Relaxed structures from a DFT study of NH3 adsorbed on hydroxylated α-Al2O3(0001), with 15.3 bridging OH per nm²

They can include metastable forms and reference structures, such as a clean host or a free molecule. Learned potentials proposed many of the starting structures, and made any amorphous part.

A slab (Al49H24NO84), relaxed in r2SCAN+rVV10 with the first 35 atoms held:
158
Lattice="12.5758 0 0 -6.2879 10.891 0 0 0 24" pbc="T T F"
Al 0.001 0 5
Al 8.085 1.556 5
Al 3.594 3.112 5
Al -0.897 4.668 5
Al 7.187 6.224 5
Al 2.696 7.78 5
Al -1.796 9.335 5
O 11.002 0.59 5.137
O 1.299 1.069 5.137
O 3.871 1.453 5.137
O 6.511 2.146 5.137
O 9.383 2.625 5.137
O -0.621 3.009 5.137
O 2.019 3.702 5.137
O 4.892 4.181 5.137
O 7.464 4.565 5.137
O -2.472 5.258 5.137
O 0.401 5.737 5.137
O 2.972 6.121 5.137
O 5.612 6.814 5.137
O -4.091 7.293 5.137
O -1.519 7.677 5.137
O 1.121 8.369 5.137
O 3.994 8.848 5.137
O 6.565 9.233 5.137
O -3.37 9.925 5.137
O -0.498 10.404 5.137
O 2.074 10.789 5.137
Al 5.391 1.038 6.002
Al 0.899 2.594 6.002
Al 8.984 4.149 6.002
Al 4.492 5.705 6.002
Al 0.001 7.261 6.002
Al -4.49 8.817 6.002
Al 3.594 10.373 6.002
Al 2.695 0.521 6.282
Al 10.78 2.075 6.281
Al 6.29 3.63 6.281
Al 1.798 5.186 6.281
Al -2.696 6.743 6.281
Al 5.391 8.298 6.281
Al 0.9 9.854 6.28
O 4.276 0.065 7.281
O 6.793 0.555 7.276
O 9.598 0.931 7.278
O -0.218 1.627 7.28
O 2.298 2.116 7.276
O 5.111 2.487 7.278
O 7.87 3.176 7.279
O 10.381 3.674 7.279
O 0.614 4.047 7.279
O 3.381 4.73 7.281
O 5.894 5.225 7.278
O 8.697 5.603 7.28
O -1.117 6.292 7.283
O 1.399 6.781 7.276
O 4.21 7.153 7.278
O 6.968 7.848 7.281
O -3.095 8.341 7.28
O -0.284 8.711 7.28
O 2.481 9.396 7.278
O 4.995 9.893 7.281
O -4.779 10.269 7.282
Al 2.699 7.773 8.146
Al -1.798 9.337 8.149
Al -0.001 0.009 8.159
Al 8.088 1.553 8.151
Al 3.598 3.106 8.154
Al -0.898 4.67 8.152
Al 7.185 6.227 8.153
Al 5.393 1.035 8.61
Al 0.896 2.601 8.613
Al 8.982 4.149 8.608
Al 4.496 5.695 8.613
Al -0.006 7.263 8.609
Al -4.499 8.827 8.611
Al 3.602 10.365 8.61
O 8.371 0.093 9.466
O 11.188 0.482 9.463
O 1.111 0.968 9.458
O 3.876 1.682 9.456
O 6.708 2.009 9.466
O 9.197 2.517 9.463
O -0.627 3.253 9.465
O 2.208 3.591 9.465
O 4.719 4.068 9.471
O 7.466 4.771 9.466
O -2.297 5.16 9.472
O 0.216 5.636 9.462
O 2.973 6.33 9.463
O 5.796 6.688 9.473
O 8.285 7.195 9.465
O -1.529 7.916 9.465
O 1.305 8.243 9.465
O 3.807 8.731 9.467
O 6.562 9.452 9.483
O -3.193 9.828 9.475
O -0.672 10.295 9.461
Al 2.696 0.555 10.394
Al 10.787 2.097 10.376
Al 6.309 3.594 10.39
Al 1.798 5.168 10.39
Al -2.709 6.775 10.377
Al 5.392 8.294 10.399
Al 0.91 9.826 10.389
Al 0.003 0.019 10.736
Al 8.093 1.513 10.725
Al 3.592 3.137 10.732
Al -0.915 4.726 10.723
Al 7.168 6.191 10.724
Al 2.674 7.753 10.711
Al -1.801 9.386 10.716
O 4.088 0.013 11.607
O 6.972 0.396 11.615
H 4.823 0.647 11.64
O 9.644 1.225 11.621
O -0.415 1.573 11.589
O 2.435 2.035 11.577
H 0.351 2.17 11.629
O 5.13 2.629 11.562
O 7.665 3.029 11.632
O 10.467 3.642 11.603
O 0.606 4.216 11.568
O 3.179 4.653 11.631
O 6.065 5.063 11.621
O 8.721 5.913 11.628
O -1.327 6.263 11.6
O 1.544 6.643 11.603
H -0.58 6.883 11.633
O 4.223 7.325 11.579
O 6.747 7.722 11.626
H 7.594 8.183 11.636
O -3.016 8.319 11.598
O -0.283 8.864 11.568
O 2.271 9.257 11.642
H 3.109 9.739 11.65
O 5.089 9.825 11.601
O -4.751 10.563 11.648
H 8.511 3.492 11.678
H 3.923 5.278 11.659
H -4.316 9.72 11.816
H 10.089 0.406 11.866
H 9.15 5.09 11.881
H 2.674 1.673 12.433
H -1.827 3.247 12.434
H 1.921 6.37 12.442
H -2.739 7.926 12.432
H 7.365 0.146 12.455
H 5.3 2.864 12.474
H 0.778 4.444 12.481
H 6.464 4.804 12.455
H 4.378 7.613 12.48
H -0.127 9.133 12.473
H 5.366 9.636 12.53
H 6.653 8.458 13.856
H -5.649 10.065 13.87
N 6.235 9.354 14.085
H 6.045 9.384 15.079

A slab (Al49H24NO84), relaxed in r2SCAN+rVV10 with the first 35 atoms held:
158
Lattice="12.5758 0 0 -6.2879 10.891 0 0 0 24" pbc="T T F"
Al 0.001 0 5
Al 8.085 1.556 5
Al 3.594 3.112 5
Al -0.897 4.668 5
Al 7.187 6.224 5
Al 2.696 7.78 5
Al -1.796 9.335 5
O 11.002 0.59 5.137
O 1.299 1.069 5.137
O 3.871 1.453 5.137
O 6.511 2.146 5.137
O 9.383 2.625 5.137
O -0.621 3.009 5.137
O 2.019 3.702 5.137
O 4.892 4.181 5.137
O 7.464 4.565 5.137
O -2.472 5.258 5.137
O 0.401 5.737 5.137
O 2.972 6.121 5.137
O 5.612 6.814 5.137
O -4.091 7.293 5.137
O -1.519 7.677 5.137
O 1.121 8.369 5.137
O 3.994 8.848 5.137
O 6.565 9.233 5.137
O -3.37 9.925 5.137
O -0.498 10.404 5.137
O 2.074 10.789 5.137
Al 5.391 1.038 6.002
Al 0.899 2.594 6.002
Al 8.984 4.149 6.002
Al 4.492 5.705 6.002
Al 0.001 7.261 6.002
Al -4.49 8.817 6.002
Al 3.594 10.373 6.002
Al 2.695 0.52 6.281
Al 10.78 2.075 6.281
Al 6.29 3.631 6.28
Al 1.797 5.188 6.282
Al -2.694 6.742 6.281
Al 5.391 8.298 6.28
Al 0.9 9.854 6.281
O 4.273 0.069 7.283
O 6.789 0.558 7.274
O 9.601 0.93 7.279
O -0.219 1.624 7.282
O 2.295 2.118 7.279
O 5.105 2.488 7.279
O 7.871 3.173 7.278
O 10.384 3.671 7.281
O 0.61 4.045 7.283
O 3.378 4.733 7.28
O 5.894 5.224 7.276
O 8.701 5.599 7.28
O -1.117 6.293 7.283
O 1.399 6.783 7.277
O 4.212 7.155 7.278
O 6.972 7.843 7.279
O -3.092 8.341 7.28
O -0.284 8.714 7.279
O 2.483 9.397 7.28
O 4.996 9.893 7.278
O -4.776 10.27 7.28
Al 0 0.003 8.15
Al 8.087 1.55 8.147
Al 3.592 3.114 8.15
Al -0.9 4.675 8.161
Al 7.19 6.221 8.151
Al 2.699 7.774 8.154
Al -1.795 9.338 8.151
Al 5.384 1.04 8.608
Al 0.891 2.605 8.613
Al 8.99 4.143 8.61
Al 4.494 5.703 8.61
Al -0.002 7.268 8.614
Al -4.49 8.816 8.608
Al 3.596 10.363 8.612
O 8.36 0.107 9.456
O 11.19 0.46 9.472
O 1.102 0.971 9.465
O 3.862 1.692 9.464
O 6.696 2.02 9.463
O 9.198 2.512 9.465
O -0.627 3.227 9.486
O 2.199 3.604 9.473
O 4.717 4.072 9.46
O 7.471 4.764 9.466
O -2.287 5.143 9.475
O 0.213 5.636 9.459
O 2.979 6.351 9.456
O 5.809 6.679 9.466
O 8.299 7.185 9.465
O -1.526 7.92 9.465
O 1.311 8.26 9.464
O 3.822 8.739 9.472
O 6.57 9.438 9.466
O -3.194 9.828 9.471
O -0.682 10.304 9.461
Al 2.685 0.553 10.377
Al 10.777 2.058 10.389
Al 6.298 3.603 10.387
Al 1.801 5.222 10.397
Al -2.688 6.764 10.378
Al 5.411 8.266 10.387
Al 0.901 9.838 10.39
Al 8.068 1.53 10.714
Al 3.588 3.163 10.718
Al -0.885 4.693 10.739
Al 7.19 6.182 10.725
Al 2.694 7.807 10.733
Al -1.811 9.394 10.723
Al 6.278 10.86 10.72
O 4.066 0.039 11.599
O 6.934 0.421 11.603
H 4.814 0.659 11.632
O 9.614 1.116 11.563
O -0.422 1.513 11.62
H 0.427 1.975 11.614
O 2.378 2.092 11.599
O 5.107 2.64 11.566
O 7.652 3.037 11.639
O 10.494 3.602 11.624
O 0.641 4.351 11.641
O 3.192 4.68 11.607
O 6.067 5.066 11.613
H 3.929 5.312 11.642
O 8.741 5.897 11.625
O -1.317 6.245 11.588
O 1.538 6.707 11.575
H -0.553 6.844 11.636
O 4.234 7.304 11.562
O 6.767 7.702 11.631
O -3.008 8.313 11.603
O -0.291 8.885 11.569
O 2.284 9.327 11.629
O 5.18 9.739 11.636
H 3.021 9.961 11.65
O -4.749 10.58 11.629
H 8.486 3.52 11.661
H 7.617 8.159 11.672
H 1.068 3.529 11.898
H 9.182 5.088 11.898
H -4.317 9.756 11.876
H 7.314 0.16 12.445
H 2.655 1.696 12.43
H 1.754 6.346 12.437
H -2.726 7.921 12.435
H 5.617 9.444 12.438
H 9.768 1.319 12.503
H 5.268 2.899 12.473
H -1.788 3.312 12.493
H 6.453 4.815 12.455
H 4.4 7.538 12.475
H -0.122 9.123 12.48
H 11.509 1.212 13.555
N 10.702 1.332 14.167
H 10.49 0.432 14.58
H 10.964 1.95 14.925

A slab (Al49H24NO84), relaxed in r2SCAN+rVV10 with the first 35 atoms held:
158
Lattice="12.5758 0 0 -6.2879 10.891 0 0 0 24" pbc="T T F"
Al 0.001 0 5
Al 8.085 1.556 5
Al 3.594 3.112 5
Al -0.897 4.668 5
Al 7.187 6.224 5
Al 2.696 7.78 5
Al -1.796 9.335 5
O 11.002 0.59 5.137
O 1.299 1.069 5.137
O 3.871 1.453 5.137
O 6.511 2.146 5.137
O 9.383 2.625 5.137
O -0.621 3.009 5.137
O 2.019 3.702 5.137
O 4.892 4.181 5.137
O 7.464 4.565 5.137
O -2.472 5.258 5.137
O 0.401 5.737 5.137
O 2.972 6.121 5.137
O 5.612 6.814 5.137
O -4.091 7.293 5.137
O -1.519 7.677 5.137
O 1.121 8.369 5.137
O 3.994 8.848 5.137
O 6.565 9.233 5.137
O -3.37 9.925 5.137
O -0.498 10.404 5.137
O 2.074 10.789 5.137
Al 5.391 1.038 6.002
Al 0.899 2.594 6.002
Al 8.984 4.149 6.002
Al 4.492 5.705 6.002
Al 0.001 7.261 6.002
Al -4.49 8.817 6.002
Al 3.594 10.373 6.002
Al 2.695 0.521 6.282
Al 10.779 2.075 6.28
Al 6.29 3.631 6.281
Al 1.799 5.186 6.282
Al -2.696 6.743 6.281
Al 5.391 8.298 6.282
Al 0.9 9.854 6.28
O 4.277 0.065 7.28
O 6.793 0.555 7.276
O 9.598 0.931 7.278
O -0.218 1.627 7.279
O 2.298 2.117 7.276
O 5.112 2.487 7.278
O 7.87 3.176 7.279
O 10.382 3.674 7.28
O 0.614 4.047 7.28
O 3.381 4.73 7.281
O 5.894 5.225 7.278
O 8.697 5.603 7.281
O -1.117 6.292 7.283
O 1.399 6.781 7.276
O 4.21 7.154 7.279
O 6.968 7.848 7.281
O -3.095 8.341 7.28
O -0.285 8.711 7.28
O 2.481 9.396 7.279
O 4.994 9.894 7.281
O -4.779 10.269 7.281
Al 2.699 7.773 8.147
Al -0.001 0.008 8.152
Al 8.089 1.553 8.151
Al 3.599 3.107 8.154
Al -0.899 4.67 8.152
Al 7.184 6.227 8.155
Al -1.798 9.337 8.15
Al 5.394 1.035 8.61
Al 0.897 2.602 8.61
Al 8.982 4.151 8.609
Al 4.496 5.696 8.614
Al -0.007 7.263 8.609
Al -4.499 8.825 8.613
Al 3.602 10.364 8.61
O 8.373 0.094 9.468
O 11.189 0.486 9.462
O 1.111 0.97 9.454
O 3.876 1.682 9.455
O 6.709 2.009 9.466
O 9.197 2.518 9.463
O -0.626 3.25 9.467
O 2.208 3.59 9.465
O 4.719 4.067 9.471
O 7.467 4.772 9.468
O -2.297 5.16 9.472
O 0.215 5.635 9.462
O 2.971 6.33 9.461
O 5.797 6.689 9.472
O 8.284 7.196 9.468
O -1.529 7.915 9.466
O 1.305 8.243 9.466
O 3.806 8.732 9.471
O 6.559 9.451 9.479
O -3.191 9.828 9.472
O -0.671 10.296 9.462
Al 2.698 0.553 10.392
Al 10.787 2.098 10.375
Al 6.311 3.596 10.391
Al 1.798 5.166 10.389
Al -2.711 6.777 10.382
Al 5.392 8.291 10.405
Al 0.91 9.827 10.39
Al 0.009 0.015 10.719
Al 8.095 1.514 10.724
Al 3.593 3.136 10.731
Al -0.915 4.727 10.723
Al 7.166 6.198 10.73
Al 2.67 7.75 10.712
Al -1.801 9.386 10.718
O 4.09 0.014 11.607
O 6.974 0.396 11.615
H 4.826 0.648 11.637
O 9.649 1.218 11.623
O -0.406 1.568 11.599
O 2.435 2.033 11.578
H 0.361 2.167 11.621
O 5.13 2.627 11.562
O 7.668 3.028 11.632
O 10.467 3.638 11.601
O 0.604 4.212 11.569
O 3.178 4.652 11.63
O 6.062 5.061 11.616
O 8.72 5.916 11.629
O -1.328 6.261 11.602
O 1.54 6.638 11.603
H -0.58 6.881 11.636
O 4.215 7.318 11.572
O 6.718 7.711 11.639
O -3.013 8.319 11.6
O -0.282 8.864 11.569
O 2.266 9.251 11.649
O 5.091 9.826 11.596
O -4.748 10.559 11.632
H 8.51 3.498 11.673
H 3.921 5.278 11.654
H 7.55 8.182 11.744
H 3.109 9.722 11.67
H 10.082 0.377 11.808
H -4.323 9.71 11.794
H 9.144 5.095 11.894
H 2.683 1.667 12.43
H -1.828 3.253 12.436
H 1.921 6.37 12.441
H -2.738 7.929 12.435
H 7.366 0.147 12.456
H 5.301 2.865 12.473
H 0.777 4.455 12.478
H 6.447 4.819 12.461
H 4.409 7.566 12.476
H -0.125 9.131 12.474
H 5.369 9.738 12.535
H 12.197 0.54 13.669
H -5.577 10.319 14.112
N 6.006 10.518 14.109
H 5.694 10.589 15.069

A slab (Al49H21O84), relaxed in r2SCAN+rVV10 with the first 35 atoms held:
154
Lattice="12.5758 0 0 -6.2879 10.891 0 0 0 24" pbc="T T F"
Al 0.001 0 5
Al 8.085 1.556 5
Al 3.594 3.112 5
Al -0.897 4.668 5
Al 7.187 6.224 5
Al 2.696 7.78 5
Al -1.796 9.335 5
O 11.002 0.59 5.137
O 1.299 1.069 5.137
O 3.871 1.453 5.137
O 6.511 2.146 5.137
O 9.383 2.625 5.137
O -0.621 3.009 5.137
O 2.019 3.702 5.137
O 4.892 4.181 5.137
O 7.464 4.565 5.137
O -2.472 5.258 5.137
O 0.401 5.737 5.137
O 2.972 6.121 5.137
O 5.612 6.814 5.137
O -4.091 7.293 5.137
O -1.519 7.677 5.137
O 1.121 8.369 5.137
O 3.994 8.848 5.137
O 6.565 9.233 5.137
O -3.37 9.925 5.137
O -0.498 10.404 5.137
O 2.074 10.789 5.137
Al 5.391 1.038 6.002
Al 0.899 2.594 6.002
Al 8.984 4.149 6.002
Al 4.492 5.705 6.002
Al 0.001 7.261 6.002
Al -4.49 8.817 6.002
Al 3.594 10.373 6.002
Al 2.695 0.521 6.282
Al 10.78 2.075 6.281
Al 6.289 3.631 6.281
Al 1.798 5.186 6.281
Al -2.696 6.743 6.281
Al 5.391 8.298 6.281
Al 0.899 9.854 6.28
O 4.277 0.066 7.279
O 6.793 0.556 7.276
O 9.599 0.931 7.28
O -0.22 1.626 7.281
O 2.297 2.116 7.275
O 5.111 2.488 7.277
O 7.87 3.176 7.279
O 10.381 3.674 7.279
O 0.613 4.047 7.278
O 3.381 4.73 7.28
O 5.893 5.225 7.277
O 8.697 5.603 7.28
O -1.117 6.292 7.282
O 1.399 6.781 7.275
O 4.21 7.155 7.279
O 6.968 7.848 7.281
O -3.094 8.341 7.279
O -0.284 8.711 7.279
O 2.482 9.396 7.28
O 4.994 9.894 7.282
O -4.779 10.269 7.281
Al 2.697 7.772 8.145
Al 0 0.007 8.156
Al 8.087 1.554 8.152
Al 3.597 3.106 8.154
Al -0.899 4.671 8.152
Al 7.186 6.226 8.153
Al -1.798 9.338 8.15
Al 5.393 1.036 8.61
Al 0.895 2.603 8.612
Al 8.982 4.15 8.61
Al 4.495 5.694 8.611
Al -0.007 7.264 8.609
Al -4.496 8.827 8.611
Al 3.6 10.367 8.61
O 8.37 0.095 9.467
O 11.187 0.476 9.474
O 1.111 0.969 9.454
O 3.875 1.683 9.454
O 6.708 2.011 9.466
O 9.197 2.517 9.466
O -0.629 3.253 9.463
O 2.208 3.593 9.462
O 4.718 4.069 9.47
O 7.466 4.772 9.467
O -2.297 5.162 9.471
O 0.216 5.637 9.461
O 2.971 6.333 9.458
O 5.799 6.687 9.466
O 8.284 7.196 9.468
O -1.529 7.915 9.465
O 1.307 8.245 9.465
O 3.81 8.736 9.473
O 6.561 9.453 9.478
O -3.19 9.828 9.47
O -0.672 10.296 9.46
Al 2.699 0.552 10.395
Al 10.786 2.099 10.379
Al 6.308 3.598 10.391
Al 1.798 5.169 10.388
Al -2.709 6.778 10.382
Al 5.398 8.286 10.377
Al 0.907 9.828 10.389
Al 0.015 0.031 10.728
Al 8.089 1.516 10.726
Al 3.591 3.135 10.731
Al -0.915 4.728 10.723
Al 7.17 6.198 10.728
Al 2.672 7.756 10.712
Al -1.803 9.385 10.718
O 4.089 0.013 11.605
O 6.967 0.399 11.613
H 4.824 0.647 11.639
O 9.64 1.23 11.624
O -0.418 1.577 11.585
O 2.433 2.036 11.572
H 0.345 2.177 11.635
O 5.13 2.632 11.561
O 7.662 3.033 11.631
O 10.466 3.646 11.603
O 0.607 4.218 11.566
O 3.179 4.655 11.627
O 6.061 5.07 11.618
H 3.928 5.273 11.643
O 8.72 5.916 11.627
O -1.327 6.263 11.599
O 1.544 6.645 11.602
H -0.58 6.885 11.634
O 4.226 7.324 11.556
O 6.73 7.729 11.63
O -3.014 8.317 11.598
O -0.282 8.865 11.567
O 2.268 9.26 11.644
O 5.119 9.825 11.631
O -4.75 10.568 11.633
H 8.507 3.497 11.677
H 7.576 8.19 11.681
H 3.096 9.755 11.653
H 10.085 0.434 11.926
H 9.146 5.096 11.893
H -4.32 9.74 11.867
H 2.646 1.676 12.435
H -1.829 3.257 12.437
H 1.912 6.371 12.444
H -2.744 7.929 12.436
H 7.344 0.154 12.461
H 5.298 2.86 12.475
H 0.778 4.439 12.481
H 6.451 4.817 12.459
H 4.418 7.504 12.475
H -0.129 9.128 12.474
H 5.512 9.558 12.468
